Relaxed structures from a DFT study of interstitial Cu at the As core of the Lomer edge dislocation in GaAs (F-43m)

They can include metastable forms and reference structures, such as a clean host or a free molecule. Learned potentials proposed many of the starting structures, and made any amorphous part.

The defect in the dipole's cell (As280CuGa280, charge +1), relaxed in r2SCAN:
561
Lattice="19.9079 -20.1493 -2.0116 19.9108 20.1493 1.9971 0 0 16.0337" pbc="T T T"
Ga 19.953 -17.991 -0.008
As 22.046 -16.561 -0.009
As 18.069 -16.51 -0.008
Ga 24.426 -12.278 -0.01
Ga 20.434 -12.244 -0.008
Ga 16.538 -12.137 -0.007
Ga 12.625 -11.978 -0.006
As 26.505 -10.882 -0.01
As 18.525 -10.752 -0.007
As 22.447 -10.81 -0.009
As 10.61 -10.674 -0.005
As 14.631 -10.676 -0.006
Ga 8.631 -6.676 -0.003
Ga 12.593 -6.673 -0.005
Ga 16.492 -6.563 -0.006
Ga 20.36 -6.474 -0.009
Ga 24.368 -6.467 -0.01
Ga 28.456 -6.379 -0.011
Ga 32.568 -6.38 -0.01
As 10.611 -5.361 -0.004
As 6.725 -5.224 -0.003
As 14.498 -5.224 -0.005
As 18.348 -5.036 -0.008
As 22.31 -5.026 -0.009
As 26.347 -4.975 -0.011
As 34.685 -4.978 -0.009
As 30.514 -4.855 -0.01
Ga 9.399 -1.236 -0.004
Ga 11.832 -1.238 -0.004
Ga 5.56 -0.818 0.001
Ga 15.675 -0.822 -0.007
Ga 1.552 -0.737 0.003
Ga 19.686 -0.742 -0.008
Ga 23.72 -0.698 -0.009
Ga 37.315 -0.692 -0.008
Ga 27.809 -0.62 -0.01
Ga 33.22 -0.62 -0.01
As 19.556 -19.408 1.991
Ga 18.286 -15.087 1.993
Ga 22.257 -15.131 1.991
As 20.323 -13.669 1.996
As 24.345 -13.732 1.994
As 16.468 -13.516 1.998
Ga 18.523 -9.357 1.997
Ga 22.447 -9.363 1.994
Ga 26.492 -9.391 1.993
Ga 30.515 -9.402 1.992
Ga 10.612 -9.332 2
Ga 14.621 -9.331 1.998
As 8.602 -8.017 2.001
As 12.618 -8.015 1.999
As 16.572 -7.932 1.998
As 20.464 -7.898 1.996
As 24.456 -7.927 1.994
As 28.504 -7.875 1.993
Ga 10.612 -4.029 2
Ga 6.845 -3.863 2.001
Ga 14.383 -3.863 1.999
Ga 18.155 -3.624 1.996
Ga 22.122 -3.595 1.995
Ga 26.21 -3.52 1.993
Ga 34.819 -3.518 1.992
Ga 30.508 -3.361 1.993
As 8.789 -2.509 2
As 12.436 -2.513 2
As 5.122 -2.211 2.002
As 16.106 -2.213 1.997
As 20.042 -2.147 1.996
As 24.051 -2.117 1.995
As 36.988 -2.119 1.99
As 28.213 -2.023 1.993
As 32.818 -2.024 1.992
Ga 8.186 1.914 2.002
Ga 13.048 1.909 1.998
Ga 4.058 2.106 2.003
Ga 17.175 2.098 1.996
Ga 21.186 2.145 1.996
Ga 25.123 2.206 1.995
Ga 35.919 2.211 1.99
Ga 28.786 2.682 1.993
Ga 32.253 2.683 1.992
As 10.613 3.108 2
As 6.241 3.471 2.002
As 14.988 3.468 1.998
As 19.092 3.584 1.997
As 23.062 3.637 1.996
As 26.764 3.932 1.994
As 34.276 3.933 1.991
As 30.52 4.279 1.992
Ga 8.593 7.72 2.001
Ga 12.627 7.717 2
Ga 16.705 7.864 1.998
Ga 20.698 7.898 1.997
Ga 24.593 8.006 1.995
Ga 28.505 8.172 1.993
As 10.61 9.242 2.002
As 14.625 9.265 2
As 18.683 9.336 1.999
As 22.606 9.395 1.996
As 26.497 9.472 1.994
Ga 24.644 13.586 1.995
Ga 16.76 13.681 1.999
Ga 20.775 13.673 1.998
As 18.823 15.122 2
As 22.786 15.114 1.997
Ga 19.949 -17.961 3.952
As 22.055 -16.556 4
As 18.058 -16.502 4.004
Ga 24.429 -12.274 3.995
Ga 20.434 -12.243 3.998
Ga 16.539 -12.137 4.002
Ga 12.626 -11.978 4.003
As 26.507 -10.88 3.996
As 18.525 -10.751 4.001
As 22.448 -10.809 3.998
As 10.61 -10.674 4.004
As 14.631 -10.676 4.002
Ga 8.631 -6.676 4.005
Ga 12.593 -6.673 4.003
Ga 16.492 -6.563 4.002
Ga 20.36 -6.474 4
Ga 24.368 -6.468 3.998
Ga 28.456 -6.379 3.997
Ga 32.568 -6.38 3.995
As 10.611 -5.361 4.004
As 6.725 -5.223 4.004
As 14.498 -5.224 4.003
As 18.349 -5.036 4.001
As 22.311 -5.026 3.999
As 26.347 -4.975 3.997
As 34.685 -4.978 3.993
As 30.514 -4.856 3.995
Ga 9.398 -1.236 4.003
Ga 11.832 -1.238 4.004
Ga 5.56 -0.818 4.004
Ga 15.675 -0.822 4.001
Ga 1.552 -0.737 4.004
Ga 19.686 -0.742 4.001
Ga 23.72 -0.698 3.999
Ga 37.316 -0.692 3.989
Ga 27.809 -0.62 3.997
Ga 33.22 -0.62 3.993
As 7.752 0.533 4.005
As 13.478 0.53 4.002
As 3.683 0.699 4.006
As 17.55 0.695 4
As 21.58 0.745 4
As 25.616 0.817 3.999
As 35.422 0.818 3.992
As 29.275 1.343 3.997
As 31.762 1.346 3.996
Ga 10.613 4.634 4.003
Ga 6.402 4.916 4.003
Ga 14.827 4.909 4.002
Ga 18.88 5.007 4.001
Ga 22.846 5.053 4
Ga 26.674 5.306 3.998
Ga 34.366 5.307 3.995
Ga 30.52 5.579 3.996
As 8.578 6.216 4.004
As 12.647 6.213 4.003
As 16.79 6.412 4.002
As 20.808 6.476 4.001
As 24.66 6.63 3.999
As 28.51 6.838 3.998
As 32.53 6.837 3.996
Ga 14.636 10.755 4.003
Ga 18.684 10.782 4.002
Ga 22.61 10.788 3.999
Ga 26.512 10.816 3.999
As 16.674 12.221 4.003
As 20.669 12.25 4.001
As 24.56 12.217 3.999
As 12.622 12.273 4.004
Ga 22.985 16.527 4
Ga 19.013 16.558 4.002
As 21.095 18.005 4
As 19.586 -19.377 6.013
Ga 18.29 -15.083 6.007
Ga 22.266 -15.118 5.997
As 20.326 -13.666 6.004
As 24.352 -13.726 6
As 16.47 -13.515 6.007
Ga 18.523 -9.357 6.005
Ga 22.446 -9.363 6.002
Ga 26.49 -9.392 6.001
Ga 30.511 -9.407 5.998
Ga 10.611 -9.331 6.008
Ga 14.62 -9.33 6.006
As 8.601 -8.016 6.009
As 12.617 -8.014 6.007
As 16.571 -7.932 6.006
As 20.463 -7.898 6.004
As 24.456 -7.928 6.002
As 28.501 -7.877 6
Ga 10.612 -4.029 6.008
Ga 6.846 -3.864 6.007
Ga 14.383 -3.863 6.007
Ga 18.154 -3.624 6.005
Ga 22.122 -3.595 6.003
Ga 26.207 -3.521 6.002
Ga 34.806 -3.523 5.993
Ga 30.5 -3.366 6
As 8.789 -2.509 6.007
As 12.436 -2.513 6.008
As 5.124 -2.21 6.009
As 16.106 -2.213 6.005
As 20.042 -2.147 6.005
As 24.05 -2.117 6.003
As 36.988 -2.135 5.983
As 28.211 -2.024 6.001
As 32.811 -2.025 5.996
Ga 8.19 1.915 6.008
Ga 13.049 1.909 6.006
Ga 4.069 2.109 6.002
Ga 17.175 2.098 6.005
Ga 21.186 2.145 6.004
Ga 25.122 2.206 6.003
Ga 35.915 2.206 5.993
Ga 28.786 2.682 6.001
Ga 32.252 2.683 5.998
As 10.614 3.109 6.008
As 6.246 3.475 6.007
As 14.989 3.468 6.007
As 19.092 3.584 6.005
As 23.062 3.637 6.004
As 26.763 3.932 6.002
As 34.276 3.932 6.001
As 30.519 4.279 6.001
Ga 8.594 7.72 6.007
Ga 12.627 7.717 6.007
Ga 16.705 7.864 6.006
Ga 20.699 7.898 6.005
Ga 24.593 8.006 6.003
Ga 28.506 8.172 6.002
As 10.61 9.242 6.006
As 14.625 9.265 6.006
As 18.684 9.336 6.005
As 22.606 9.395 6.003
As 26.498 9.471 6.003
Ga 24.644 13.586 6.002
Ga 16.76 13.681 6.007
Ga 20.775 13.673 6.004
As 18.823 15.122 6.002
As 22.786 15.114 6.004
Ga 19.999 -17.932 8.01
As 18.073 -16.507 8.009
As 22.085 -16.532 8.008
Ga 24.428 -12.275 8.007
Ga 20.435 -12.242 8.009
Ga 16.538 -12.136 8.01
Ga 12.626 -11.977 8.011
As 26.506 -10.88 8.006
As 18.525 -10.751 8.01
As 22.448 -10.808 8.007
As 10.61 -10.673 8.012
As 14.631 -10.676 8.011
Ga 8.629 -6.676 8.013
Ga 12.592 -6.673 8.012
Ga 16.491 -6.563 8.01
Ga 20.359 -6.474 8.008
Ga 24.365 -6.469 8.006
Ga 28.45 -6.383 8.005
Ga 32.549 -6.397 7.998
As 10.608 -5.36 8.012
As 6.723 -5.222 8.012
As 14.497 -5.224 8.011
As 18.347 -5.036 8.009
As 22.309 -5.026 8.008
As 26.344 -4.976 8.006
As 34.668 -4.999 7.984
As 30.505 -4.859 8.004
Ga 9.401 -1.238 8.011
Ga 11.834 -1.24 8.012
Ga 5.572 -0.818 8.009
Ga 15.674 -0.822 8.01
Ga 1.594 -0.717 7.987
Ga 19.685 -0.742 8.009
Ga 23.719 -0.698 8.007
Ga 37.252 -0.735 7.983
Ga 27.806 -0.619 8.004
Ga 33.207 -0.623 7.996
As 7.759 0.535 8.014
As 13.478 0.529 8.011
As 3.71 0.715 8.013
As 17.55 0.695 8.009
As 21.579 0.745 8.008
As 25.615 0.817 8.008
As 35.413 0.823 8.005
As 29.274 1.343 8.006
As 31.76 1.348 8.004
Ga 10.614 4.635 8.011
Ga 6.405 4.918 8.011
Ga 14.827 4.909 8.011
Ga 18.88 5.007 8.009
Ga 22.846 5.052 8.008
Ga 26.675 5.306 8.006
Ga 34.368 5.307 8.004
Ga 30.521 5.579 8.005
As 8.58 6.218 8.012
As 12.647 6.213 8.011
As 16.79 6.412 8.01
As 20.808 6.476 8.009
As 24.66 6.63 8.007
As 28.511 6.837 8.006
As 32.531 6.837 8.005
Ga 14.633 10.751 8.011
Ga 18.683 10.779 8.01
Ga 22.61 10.786 8.007
Ga 26.511 10.817 8.008
As 16.671 12.218 8.009
As 20.667 12.247 8.006
As 24.558 12.218 8.007
As 12.617 12.266 8.005
Ga 22.987 16.531 8.003
Ga 19.02 16.552 8.003
As 21.096 18.007 8.005
As 19.585 -19.377 10.006
Ga 18.289 -15.083 10.011
Ga 22.265 -15.118 10.019
As 20.326 -13.666 10.013
As 24.351 -13.726 10.014
As 16.47 -13.515 10.014
Ga 18.523 -9.357 10.014
Ga 22.446 -9.363 10.012
Ga 26.489 -9.393 10.011
Ga 30.51 -9.407 10.01
Ga 10.611 -9.331 10.016
Ga 14.62 -9.33 10.015
As 8.601 -8.016 10.018
As 12.617 -8.014 10.016
As 16.571 -7.932 10.015
As 20.463 -7.898 10.013
As 24.455 -7.928 10.011
As 28.5 -7.877 10.01
Ga 10.605 -4.029 10.017
Ga 6.84 -3.865 10.017
Ga 14.381 -3.864 10.016
Ga 18.152 -3.624 10.013
Ga 22.119 -3.596 10.012
Ga 34.666 -3.601 10.009
Ga 26.201 -3.522 10.01
Ga 30.473 -3.368 10.009
As 8.782 -2.506 10.017
As 12.433 -2.515 10.017
As 5.116 -2.204 10.019
As 16.103 -2.213 10.014
As 36.904 -2.201 10.007
As 20.04 -2.147 10.013
As 24.046 -2.117 10.012
As 28.2 -2.023 10.01
As 32.769 -2.013 10.008
Cu 38.909 -0.713 10.007
Ga 8.197 1.915 10.018
Ga 13.05 1.909 10.015
Ga 4.083 2.115 10.02
Ga 17.176 2.098 10.013
Ga 21.186 2.145 10.013
Ga 25.123 2.206 10.012
Ga 35.927 2.209 10.006
Ga 28.787 2.683 10.01
Ga 32.256 2.682 10.009
As 10.617 3.11 10.017
As 6.256 3.478 10.018
As 14.989 3.468 10.015
As 19.093 3.584 10.014
As 23.063 3.636 10.013
As 26.764 3.932 10.01
As 34.281 3.931 10.008
As 30.523 4.278 10.009
Ga 8.594 7.72 10.017
Ga 12.626 7.716 10.016
Ga 16.705 7.863 10.015
Ga 20.699 7.897 10.013
Ga 24.593 8.006 10.011
Ga 28.506 8.171 10.01
As 10.609 9.242 10.016
As 14.624 9.263 10.015
As 18.683 9.335 10.014
As 22.605 9.394 10.012
As 26.498 9.471 10.011
Ga 24.643 13.585 10.012
Ga 16.754 13.668 10.017
Ga 20.773 13.661 10.012
As 18.82 15.112 9.998
As 22.777 15.113 10.005
As 22.054 -16.556 12.016
As 18.057 -16.502 12.014
Ga 24.428 -12.275 12.019
Ga 20.434 -12.243 12.019
Ga 16.539 -12.137 12.019
Ga 12.626 -11.978 12.019
As 26.506 -10.88 12.016
As 18.525 -10.751 12.018
As 22.447 -10.809 12.016
As 10.61 -10.674 12.02
As 14.631 -10.677 12.019
Ga 8.629 -6.676 12.022
Ga 12.592 -6.673 12.019
Ga 16.491 -6.563 12.019
Ga 20.359 -6.474 12.017
Ga 24.365 -6.468 12.016
Ga 28.45 -6.383 12.015
Ga 32.549 -6.397 12.02
As 10.608 -5.36 12.021
As 6.723 -5.222 12.023
As 14.497 -5.224 12.02
As 18.347 -5.036 12.017
As 22.309 -5.026 12.016
As 26.344 -4.976 12.015
As 34.667 -5 12.033
As 30.505 -4.859 12.015
Ga 9.401 -1.238 12.022
Ga 11.834 -1.24 12.021
Ga 5.572 -0.819 12.029
Ga 15.674 -0.822 12.018
Ga 19.685 -0.742 12.018
Ga 23.719 -0.698 12.016
Ga 37.251 -0.736 12.031
Ga 27.806 -0.619 12.017
Ga 33.207 -0.623 12.02
As 7.759 0.535 12.023
As 13.478 0.53 12.019
As 3.711 0.715 12.027
As 17.549 0.695 12.017
As 21.579 0.745 12.017
As 25.615 0.817 12.017
As 35.413 0.823 12.008
As 29.273 1.343 12.014
As 31.76 1.348 12.014
Ga 10.613 4.635 12.022
Ga 6.405 4.918 12.025
Ga 14.827 4.909 12.019
Ga 18.88 5.007 12.018
Ga 22.846 5.052 12.017
Ga 26.675 5.306 12.015
Ga 34.368 5.307 12.012
Ga 30.521 5.579 12.013
As 8.58 6.218 12.022
As 12.647 6.213 12.02
As 16.79 6.411 12.019
As 20.808 6.476 12.018
As 24.66 6.63 12.016
As 28.511 6.837 12.014
As 32.531 6.837 12.012
Ga 14.629 10.749 12.02
Ga 18.683 10.775 12.019
Ga 22.61 10.785 12.016
Ga 26.511 10.816 12.015
As 16.67 12.214 12.019
As 20.666 12.245 12.018
As 24.558 12.217 12.016
As 12.616 12.267 12.02
Ga 18.979 16.501 12.019
Ga 23.007 16.495 12.017
As 21.105 18.029 12.017
Ga 19.948 -17.961 12.066
Ga 1.594 -0.716 12.053
As 19.556 -19.408 14.028
Ga 18.286 -15.087 14.025
Ga 22.257 -15.131 14.025
As 20.323 -13.67 14.021
As 24.345 -13.732 14.02
As 16.468 -13.516 14.023
Ga 18.523 -9.357 14.023
Ga 22.446 -9.363 14.021
Ga 26.49 -9.392 14.02
Ga 30.511 -9.407 14.021
Ga 10.611 -9.332 14.025
Ga 14.62 -9.33 14.023
As 8.601 -8.017 14.026
As 12.617 -8.015 14.024
As 16.571 -7.932 14.023
As 20.463 -7.898 14.021
As 24.455 -7.928 14.02
As 28.501 -7.876 14.02
Ga 10.612 -4.029 14.026
Ga 6.846 -3.864 14.028
Ga 14.383 -3.863 14.024
Ga 18.154 -3.624 14.022
Ga 22.122 -3.595 14.02
Ga 26.207 -3.52 14.019
Ga 34.805 -3.523 14.024
Ga 30.5 -3.365 14.019
As 8.789 -2.509 14.026
As 12.436 -2.513 14.026
As 5.125 -2.21 14.029
As 16.106 -2.213 14.023
As 20.042 -2.147 14.022
As 24.05 -2.117 14.02
As 36.988 -2.135 14.032
As 28.211 -2.023 14.019
As 32.811 -2.025 14.021
Ga 8.19 1.915 14.029
Ga 13.049 1.909 14.024
Ga 4.069 2.109 14.039
Ga 17.175 2.098 14.022
Ga 21.186 2.145 14.021
Ga 25.122 2.206 14.021
Ga 35.915 2.205 14.02
Ga 28.786 2.682 14.019
Ga 32.252 2.683 14.02
As 10.614 3.109 14.026
As 6.246 3.475 14.029
As 14.988 3.468 14.024
As 19.092 3.584 14.022
As 23.062 3.636 14.021
As 26.763 3.932 14.019
As 34.276 3.932 14.016
As 30.519 4.279 14.018
Ga 8.594 7.72 14.027
Ga 12.626 7.716 14.025
Ga 16.705 7.863 14.023
Ga 20.699 7.897 14.022
Ga 24.593 8.006 14.02
Ga 28.506 8.171 14.018
As 10.609 9.242 14.026
As 14.624 9.264 14.025
As 18.683 9.335 14.024
As 22.605 9.394 14.021
As 26.498 9.471 14.019
Ga 24.643 13.585 14.019
Ga 16.754 13.668 14.022
Ga 20.772 13.661 14.023
As 18.82 15.111 14.038
As 22.777 15.113 14.029
As 7.752 0.533 16.032
As 13.478 0.53 16.028
As 3.683 0.699 16.035
As 17.55 0.695 16.026
As 21.58 0.745 16.025
As 25.616 0.817 16.025
As 35.422 0.818 16.021
As 29.275 1.343 16.023
As 31.762 1.346 16.022
Ga 10.612 4.634 16.03
Ga 6.402 4.917 16.034
Ga 14.826 4.909 16.028
Ga 18.879 5.007 16.026
Ga 22.846 5.052 16.026
Ga 26.674 5.306 16.023
Ga 34.366 5.307 16.021
Ga 30.52 5.579 16.022
As 8.578 6.217 16.031
As 12.647 6.213 16.029
As 16.79 6.412 16.028
As 20.808 6.476 16.026
As 24.659 6.63 16.024
As 28.51 6.837 16.023
As 32.53 6.837 16.021
Ga 14.633 10.751 16.029
Ga 18.683 10.779 16.028
Ga 22.61 10.786 16.025
Ga 26.511 10.817 16.023
As 16.671 12.218 16.03
As 20.667 12.247 16.029
As 24.558 12.218 16.024
As 12.617 12.266 16.036
Ga 22.987 16.53 16.031
Ga 19.02 16.552 16.034
As 21.096 18.007 16.029
